Relaxed structures: bilayer CuBiP2Se6 (group 148)

The layers stand free in vacuum.

One layer alone (1 Bi, 1 Cu, 2 P and 6 Se atoms), relaxed in r2SCAN+rVV10:
10
Lattice="6.5618 0 0 -3.2809 5.6827 0 0 0 25.92" pbc="T T F"
Se 2.099 0.078 14.557
Se 5.445 1.779 14.557
Se 2.299 3.826 14.557
Cu 0 3.788 15.057
P 0 0 15.276
Bi 3.281 1.894 16.645
P 0 0 17.543
Se 0.793 1.943 18.128
Se -1.995 4.024 18.128
Se 1.202 5.398 18.128
